Relaxed surfaces of BiOF (P4/nmm)

Miller indices refer to the conventional cell with roughly a = 3.7 Å, c = 6.2 Å. A slab's termination, or an adsorbate's site, needn't be the most stable one. Unless it was free, the lattice is the bulk crystal's, which may come from another functional.

A (001) slab (6 Bi, 6 F and 6 O atoms), relaxed in r2SCAN+D4:
18
Lattice="3.7321 0 0 0 3.7321 0 0 0 31.1391" pbc="T T F"
F 2.938 2.944 7.265
Bi 0.819 0.826 8.078
O 2.771 0.916 9.377
O 0.909 2.778 9.378
Bi 2.736 2.742 10.67
F 0.986 0.995 11.534
F 2.794 2.787 13.424
Bi 0.919 0.938 14.284
O 2.786 0.932 15.575
O 0.921 2.797 15.575
Bi 2.781 2.8 16.865
F 0.929 0.92 17.725
F 2.722 2.729 19.615
Bi 0.977 0.972 20.479
O 2.802 0.939 21.771
O 0.94 2.802 21.771
Bi 2.894 2.888 23.07
F 0.767 0.778 23.884
